Relaxed structures from a DFT study of Al substituting for Ru at the coincidence interface of RuAl(110) with Ta-terminated WC-type TaN(0001)

They can include metastable forms and reference structures, such as a clean host or a free molecule. Learned potentials proposed many of the starting structures, and made any amorphous part.

A slab (Al73N60Ru71Ta80), relaxed in r2SCAN with the first 64 atoms held:
284
Lattice="5.9655 8.4365 0 -11.931 8.4365 0 0 0 34.61" pbc="T T F"
N -7.121 5.087 13.635
N -4.138 9.305 13.635
N 0.288 2.91 13.717
N -2.124 4.574 13.695
N 0.577 5.854 13.723
N -4.454 6.329 13.667
N -9.497 6.762 13.686
N 3.271 7.128 13.717
N -1.829 7.568 13.686
N -6.803 8.029 13.68
N 0.858 8.792 13.695
N -9.223 9.69 13.701
N 3.56 10.072 13.723
N -1.472 10.547 13.667
N -6.514 10.981 13.686
N 1.154 11.786 13.686
N -3.82 12.247 13.68
N -8.938 12.615 13.714
N -6.24 13.908 13.701
N -5.955 16.833 13.714
Ta -5.48 4.962 15.148
Ta -7.744 6.663 15.117
Ta -5.074 7.925 15.134
Ta -2.498 9.18 15.148
Ta -4.761 10.881 15.117
Ta -2.091 12.143 15.134
Ta -0.699 1.495 15.214
Ta -3.192 3.158 15.166
Ta -0.463 4.375 15.161
Ta 2.284 5.713 15.214
Ta -2.798 6.119 15.161
Ta -0.21 7.376 15.166
Ta -10.173 8.265 15.16
Ta 2.52 8.593 15.161
Ta -7.499 9.578 15.185
Ta 0.185 10.337 15.161
Ta -9.926 11.238 15.174
Ta -7.19 12.484 15.16
Ta -4.517 13.796 15.185
Ta -6.944 15.456 15.174
Ru -2.602 7.623 17.318
Ru 0.381 11.841 17.318
Ru 0.407 3.446 17.375
Ru -8.766 7.546 17.354
Ru -5.931 7.513 17.41
Ru 3.39 7.664 17.375
Ru -2.948 11.731 17.41
Ru -5.783 11.764 17.354
Ru -8.652 11.877 17.371
Ru -5.669 16.095 17.371
Ru -2.416 3.528 17.461
Ru 0.566 7.746 17.461
Al -7.264 5.331 17.554
Al -4.137 5.532 17.618
Al -1.043 5.674 17.604
Al -4.282 9.549 17.554
Al -10.13 9.738 17.606
Al -1.155 9.75 17.618
Al 1.939 9.892 17.604
Al -7.148 13.956 17.606
Al -1.139 1.342 17.839
Al 1.844 5.56 17.839
Al -7.227 9.692 17.823
Al -4.244 13.91 17.823
Ta -0.691 1.522 6.522
Ta -3.074 3.207 6.514
Ta -0.391 4.473 6.52
Ta -5.459 4.899 6.502
Ta 2.291 5.741 6.522
Ta -2.775 6.161 6.507
Ta -7.848 6.593 6.503
Ta -0.091 7.425 6.514
Ta -5.162 7.855 6.5
Ta -10.237 8.279 6.515
Ta 2.591 8.691 6.52
Ta -2.476 9.117 6.502
Ta -7.552 9.546 6.509
Ta 0.208 10.379 6.507
Ta -4.865 10.811 6.502
Ta -9.939 11.228 6.52
Ta -2.179 12.074 6.5
Ta -7.254 12.497 6.515
Ta -4.569 13.764 6.509
Ta -6.956 15.446 6.52
N 0.303 2.928 7.991
N -2.081 4.614 7.983
N 0.602 5.879 7.989
N -4.464 6.308 7.97
N 3.286 7.146 7.991
N -1.781 7.57 7.975
N -6.851 8.002 7.971
N 0.902 8.832 7.983
N -4.166 9.265 7.968
N -9.24 9.685 7.984
N 3.585 10.097 7.989
N -1.481 10.527 7.97
N -6.555 10.953 7.977
N 1.202 11.788 7.976
N -3.868 12.22 7.971
N -8.944 12.634 7.989
N -1.183 13.483 7.968
N -6.258 13.903 7.984
N -3.572 15.171 7.977
N -5.961 16.852 7.989
Ta -0.691 1.524 9.401
Ta -3.075 3.209 9.39
Ta -0.392 4.474 9.397
Ta -5.456 4.905 9.374
Ta 2.292 5.742 9.401
Ta -2.774 6.166 9.381
Ta -7.841 6.6 9.374
Ta -0.092 7.428 9.39
Ta -5.157 7.863 9.372
Ta -10.232 8.282 9.391
Ta 2.591 8.692 9.397
Ta -2.473 9.124 9.374
Ta -7.545 9.551 9.384
Ta 0.209 10.384 9.381
Ta -4.859 10.818 9.374
Ta -9.936 11.23 9.397
Ta -2.174 12.081 9.372
Ta -7.249 12.5 9.391
Ta -4.562 13.769 9.384
Ta -6.953 15.448 9.397
N 0.299 2.922 10.847
N -2.086 4.61 10.834
N -7.143 5.055 10.812
N 0.6 5.873 10.844
N -4.462 6.313 10.817
N 3.282 7.14 10.847
N -1.784 7.57 10.825
N -6.844 8.014 10.819
N 0.896 8.828 10.835
N -4.16 9.273 10.811
N -9.232 9.688 10.838
N 3.583 10.091 10.844
N -1.479 10.532 10.817
N -6.551 10.957 10.827
N 1.199 11.788 10.825
N -3.861 12.232 10.819
N -8.943 12.635 10.845
N -6.249 13.906 10.838
N -3.568 15.175 10.828
N -5.96 16.853 10.845
Ta -7.831 6.614 12.25
Ta -4.848 10.832 12.25
Ta -0.7 1.511 12.303
Ta -3.09 3.194 12.278
Ta -0.406 4.463 12.286
Ta -5.453 4.913 12.256
Ta 2.282 5.729 12.303
Ta -2.782 6.158 12.267
Ta -0.107 7.413 12.278
Ta -5.145 7.876 12.25
Ta -10.227 8.287 12.277
Ta 2.577 8.681 12.286
Ta -2.47 9.131 12.256
Ta -7.533 9.563 12.28
Ta 0.201 10.377 12.267
Ta -9.938 11.224 12.286
Ta -2.163 12.094 12.25
Ta -7.244 12.505 12.277
Ta -4.55 13.781 12.28
Ta -6.955 15.442 12.286
Al -4.15 3.45 19.596
Ru -5.683 5.509 19.606
Ru -2.642 5.544 19.637
Al -4.174 7.595 19.601
Al -1.155 7.668 19.613
Ru -2.699 9.726 19.606
Ru 0.34 9.757 19.638
Al -1.189 11.812 19.602
Ru 0.363 1.299 19.73
Al -1.108 3.431 19.711
Al 1.813 3.443 19.676
Ru 3.344 5.519 19.732
Ru 0.318 5.559 19.703
Al -10.144 7.589 19.675
Al -7.216 7.599 19.698
Al 1.869 7.649 19.719
Al 4.8 7.662 19.685
Ru -8.698 9.731 19.717
Ru -5.66 9.685 19.664
Ru 3.302 9.776 19.704
Al -7.148 11.808 19.657
Al -4.234 11.82 19.699
Ru -2.678 13.903 19.664
Ru -5.713 13.957 19.718
Ru -2.694 3.42 21.74
Al -4.169 5.526 21.742
Ru -2.666 7.632 21.742
Al -1.181 9.738 21.74
Ru 0.316 11.849 21.745
Al -1.159 1.317 21.826
Ru 0.326 3.425 21.802
Al -7.144 5.504 21.774
Al -1.181 5.523 21.807
Al 1.812 5.528 21.824
Ru -8.652 7.611 21.792
Ru -5.656 7.614 21.759
Ru 0.309 7.634 21.776
Ru 3.309 7.643 21.806
Al -7.148 9.715 21.793
Al -4.161 9.723 21.774
Al 1.793 9.74 21.799
Ru -8.613 11.841 21.765
Ru -5.668 11.829 21.795
Ru -2.673 11.832 21.759
Al -4.171 13.939 21.792
Ru -5.651 16.064 21.803
Al -10.139 9.741 21.865
Al -7.144 13.961 21.853
Al -1.254 3.418 23.815
Al 1.88 3.413 23.834
Al -4.155 3.406 23.885
Ru -5.65 5.511 23.885
Ru -2.687 5.524 23.887
Ru 3.295 5.529 23.927
Al -10.133 7.639 23.913
Al -7.138 7.619 23.881
Al -4.165 7.628 23.863
Al -1.183 7.615 23.878
Al 1.794 7.623 23.9
Al 4.799 7.642 23.919
Ru -8.623 9.729 23.918
Ru -5.653 9.734 23.899
Ru -2.666 9.732 23.879
Ru 0.299 9.738 23.886
Ru 3.29 9.738 23.907
Al -7.16 11.847 23.919
Al -4.157 11.839 23.882
Al -1.18 11.845 23.863
Ru -5.644 13.951 23.918
Ru -2.672 13.95 23.894
Ru 0.31 1.374 23.993
Ru 0.312 5.467 23.962
Al -1.271 1.225 26.028
Ru -2.608 3.407 26.011
Al -7.133 5.498 25.991
Al -4.163 5.51 25.991
Al -1.279 5.603 25.994
Al 1.877 5.589 26.025
Ru -8.607 7.583 26.001
Ru -5.65 7.623 25.979
Ru 0.298 7.612 25.994
Ru 3.289 7.627 26.016
Ru -2.697 7.664 25.983
Al -10.022 9.646 26.022
Al -7.141 9.739 26.009
Al -1.175 9.736 25.983
Al 1.788 9.734 25.996
Al -4.169 9.751 25.992
Ru -8.703 11.849 26.031
Ru -5.642 11.846 25.99
Ru -2.668 11.841 25.978
Ru 0.302 11.838 25.972
Al -7.131 13.956 26.02
Al -4.165 13.95 26.002
Ru -5.644 16.082 26.014
Al 0.308 3.402 26.143
Ru 0.325 1.574 27.973
Ru 0.289 5.238 27.964
Al -4.208 3.385 28.064
Ru -5.66 5.515 28.087
Ru -2.743 5.517 28.11
Ru 3.382 5.576 28.129
Al -1.164 7.524 28.073
Al 1.722 7.519 28.096
Al -7.12 7.616 28.09
Al -4.176 7.636 28.082
Al -10.143 7.724 28.089
Al 4.855 7.727 28.105
Ru -8.562 9.732 28.131
Ru -5.637 9.735 28.096
Ru -2.64 9.709 28.08
Ru 0.273 9.703 28.096
Ru 3.194 9.676 28.122
Al -4.14 11.831 28.069
Al -7.1 11.867 28.082
Al -1.191 11.858 28.062
Ru -5.614 13.983 28.116
Ru -2.691 13.977 28.089
Al -1.43 3.372 28.327
Al 2.044 3.438 28.339

A slab (Al72N60Ru72Ta80), relaxed in r2SCAN with the first 64 atoms held:
284
Lattice="5.9655 8.4365 0 -11.931 8.4365 0 0 0 34.61" pbc="T T F"
N -7.121 5.087 13.635
N -4.138 9.305 13.635
N 0.288 2.91 13.717
N -2.124 4.574 13.695
N 0.577 5.854 13.723
N -4.454 6.329 13.667
N -9.497 6.762 13.686
N 3.271 7.128 13.717
N -1.829 7.568 13.686
N -6.803 8.029 13.68
N 0.858 8.792 13.695
N -9.223 9.69 13.701
N 3.56 10.072 13.723
N -1.472 10.547 13.667
N -6.514 10.981 13.686
N 1.154 11.786 13.686
N -3.82 12.247 13.68
N -8.938 12.615 13.714
N -6.24 13.908 13.701
N -5.955 16.833 13.714
Ta -5.48 4.962 15.148
Ta -7.744 6.663 15.117
Ta -5.074 7.925 15.134
Ta -2.498 9.18 15.148
Ta -4.761 10.881 15.117
Ta -2.091 12.143 15.134
Ta -0.699 1.495 15.214
Ta -3.192 3.158 15.166
Ta -0.463 4.375 15.161
Ta 2.284 5.713 15.214
Ta -2.798 6.119 15.161
Ta -0.21 7.376 15.166
Ta -10.173 8.265 15.16
Ta 2.52 8.593 15.161
Ta -7.499 9.578 15.185
Ta 0.185 10.337 15.161
Ta -9.926 11.238 15.174
Ta -7.19 12.484 15.16
Ta -4.517 13.796 15.185
Ta -6.944 15.456 15.174
Ru -2.602 7.623 17.318
Ru 0.381 11.841 17.318
Ru 0.407 3.446 17.375
Ru -8.766 7.546 17.354
Ru -5.931 7.513 17.41
Ru 3.39 7.664 17.375
Ru -2.948 11.731 17.41
Ru -5.783 11.764 17.354
Ru -8.652 11.877 17.371
Ru -5.669 16.095 17.371
Ru -2.416 3.528 17.461
Ru 0.566 7.746 17.461
Al -7.264 5.331 17.554
Al -4.137 5.532 17.618
Al -1.043 5.674 17.604
Al -4.282 9.549 17.554
Al -10.13 9.738 17.606
Al -1.155 9.75 17.618
Al 1.939 9.892 17.604
Al -7.148 13.956 17.606
Al -1.139 1.342 17.839
Al 1.844 5.56 17.839
Al -7.227 9.692 17.823
Al -4.244 13.91 17.823
Ta -0.691 1.522 6.522
Ta -3.074 3.207 6.514
Ta -0.391 4.473 6.52
Ta -5.459 4.899 6.502
Ta 2.292 5.741 6.522
Ta -2.775 6.161 6.508
Ta -7.848 6.593 6.503
Ta -0.091 7.425 6.514
Ta -5.162 7.856 6.5
Ta -10.237 8.279 6.515
Ta 2.591 8.691 6.52
Ta -2.476 9.117 6.502
Ta -7.552 9.546 6.509
Ta 0.208 10.379 6.508
Ta -4.866 10.811 6.503
Ta -9.939 11.228 6.521
Ta -2.179 12.074 6.5
Ta -7.254 12.497 6.515
Ta -4.569 13.764 6.509
Ta -6.956 15.446 6.521
N 0.303 2.928 7.991
N -2.081 4.614 7.983
N 0.602 5.879 7.989
N -4.464 6.308 7.97
N 3.286 7.146 7.991
N -1.781 7.57 7.976
N -6.851 8.002 7.971
N 0.902 8.832 7.983
N -4.166 9.265 7.968
N -9.24 9.685 7.984
N 3.585 10.097 7.989
N -1.481 10.527 7.97
N -6.555 10.953 7.977
N 1.202 11.788 7.976
N -3.868 12.22 7.971
N -8.943 12.634 7.989
N -1.183 13.483 7.968
N -6.258 13.903 7.984
N -3.572 15.171 7.977
N -5.961 16.852 7.989
Ta -0.691 1.524 9.401
Ta -3.075 3.21 9.39
Ta -0.392 4.474 9.397
Ta -5.456 4.905 9.374
Ta 2.292 5.742 9.401
Ta -2.774 6.166 9.381
Ta -7.841 6.6 9.374
Ta -0.092 7.428 9.39
Ta -5.157 7.863 9.372
Ta -10.232 8.282 9.391
Ta 2.591 8.692 9.397
Ta -2.473 9.124 9.374
Ta -7.545 9.551 9.384
Ta 0.209 10.384 9.381
Ta -4.859 10.818 9.374
Ta -9.936 11.23 9.397
Ta -2.174 12.081 9.372
Ta -7.249 12.5 9.391
Ta -4.562 13.769 9.384
Ta -6.953 15.448 9.397
N 0.299 2.922 10.847
N -2.086 4.61 10.835
N -7.142 5.055 10.811
N 0.6 5.873 10.844
N -4.462 6.313 10.817
N 3.282 7.14 10.847
N -1.784 7.57 10.825
N -6.844 8.014 10.819
N 0.896 8.828 10.835
N -4.16 9.273 10.811
N -9.232 9.688 10.838
N 3.583 10.091 10.844
N -1.479 10.532 10.817
N -6.551 10.957 10.828
N 1.199 11.788 10.825
N -3.861 12.232 10.819
N -8.943 12.635 10.845
N -6.249 13.906 10.838
N -3.568 15.175 10.828
N -5.96 16.854 10.845
Ta -7.831 6.614 12.25
Ta -4.848 10.832 12.25
Ta -0.7 1.511 12.303
Ta -3.09 3.194 12.278
Ta -0.406 4.463 12.286
Ta -5.453 4.913 12.256
Ta 2.282 5.729 12.303
Ta -2.781 6.159 12.267
Ta -0.107 7.413 12.278
Ta -5.145 7.876 12.25
Ta -10.227 8.287 12.277
Ta 2.577 8.681 12.286
Ta -2.47 9.131 12.256
Ta -7.533 9.563 12.28
Ta 0.201 10.377 12.267
Ta -9.938 11.224 12.286
Ta -2.162 12.094 12.25
Ta -7.244 12.506 12.277
Ta -4.55 13.781 12.28
Ta -6.955 15.442 12.286
Al -4.137 3.449 19.609
Ru -5.68 5.504 19.606
Ru -2.641 5.543 19.635
Al -4.176 7.593 19.599
Al -1.155 7.667 19.609
Ru -2.698 9.722 19.606
Ru 0.341 9.762 19.635
Al -1.194 11.811 19.599
Ru 0.362 1.298 19.729
Al -1.113 3.429 19.715
Al 1.818 3.439 19.679
Ru 3.344 5.516 19.729
Ru 0.319 5.555 19.703
Al -10.144 7.583 19.671
Al -7.214 7.595 19.697
Al 1.87 7.647 19.714
Al 4.801 7.657 19.679
Ru -8.698 9.725 19.715
Ru -5.662 9.682 19.665
Ru 3.301 9.773 19.702
Al -7.161 11.802 19.671
Al -4.231 11.813 19.697
Ru -5.715 13.943 19.715
Ru -2.679 13.9 19.665
Al -4.165 5.517 21.743
Ru -2.668 7.627 21.739
Al -1.182 9.735 21.742
Ru 0.315 11.845 21.738
Al -1.165 1.308 21.814
Ru -2.672 3.415 21.77
Ru 0.326 3.419 21.802
Al -7.143 5.499 21.776
Al -1.186 5.524 21.799
Al 1.817 5.526 21.815
Ru -8.65 7.604 21.789
Ru -5.655 7.609 21.761
Ru 0.31 7.633 21.77
Ru 3.309 7.638 21.802
Al -7.153 9.713 21.794
Al -4.16 9.717 21.776
Al 1.797 9.742 21.798
Ru -8.636 11.834 21.795
Ru -5.667 11.822 21.789
Ru -2.673 11.827 21.761
Al -4.17 13.932 21.794
Ru -5.653 16.052 21.795
Al -10.131 9.728 21.854
Al -7.148 13.946 21.854
Ru 0.308 1.298 23.931
Al -4.169 3.403 23.87
Al -1.181 3.412 23.89
Al 1.809 3.403 23.908
Ru -5.648 5.512 23.886
Ru -2.681 5.514 23.893
Ru 0.313 5.52 23.91
Ru 3.29 5.516 23.931
Al -10.13 7.618 23.903
Al -7.144 7.612 23.883
Al -4.158 7.623 23.864
Al -1.186 7.621 23.87
Al 1.802 7.63 23.89
Al 4.791 7.622 23.908
Ru -8.63 9.724 23.923
Ru -5.655 9.722 23.899
Ru -2.665 9.73 23.885
Ru 0.302 9.732 23.891
Ru 3.296 9.738 23.909
Al -7.148 11.837 23.903
Al -4.162 11.831 23.882
Al -1.175 11.841 23.864
Ru -5.647 13.943 23.923
Ru -2.672 13.941 23.899
Al -1.187 1.294 26.023
Ru -2.676 3.407 25.982
Ru 0.308 3.404 25.996
Al -7.143 5.509 25.996
Al -4.166 5.51 25.999
Al -1.181 5.512 26.003
Al 1.796 5.512 26.023
Ru -8.633 7.615 25.993
Ru -5.65 7.617 25.978
Ru -2.672 7.619 25.974
Ru 0.307 7.625 25.983
Ru 3.291 7.622 25.997
Al -10.125 9.729 26.025
Al -7.14 9.727 26.015
Al -4.16 9.727 25.995
Al -1.183 9.728 25.997
Al 1.801 9.731 26.001
Ru -8.635 11.838 26.004
Ru -5.65 11.834 25.992
Ru -2.668 11.834 25.978
Ru 0.31 11.837 25.974
Al -7.142 13.947 26.024
Al -4.157 13.945 26.014
Ru -5.652 16.057 26.004
Ru 0.309 1.293 28.111
Al -4.168 3.402 28.069
Al -1.189 3.398 28.078
Al 1.801 3.4 28.087
Ru -5.656 5.509 28.091
Ru -2.674 5.51 28.093
Ru 0.303 5.509 28.105
Ru 3.294 5.509 28.111
Al -10.123 7.621 28.085
Al -7.14 7.62 28.074
Al -4.159 7.615 28.067
Al -1.185 7.617 28.069
Al 1.795 7.614 28.078
Al 4.783 7.619 28.086
Ru -8.63 9.727 28.111
Ru -5.644 9.724 28.097
Ru -2.671 9.726 28.089
Ru 0.309 9.728 28.09
Ru 3.284 9.729 28.104
Al -7.138 11.837 28.085
Al -4.156 11.837 28.072
Al -1.178 11.835 28.067
Ru -5.647 13.946 28.11
Ru -2.663 13.944 28.097
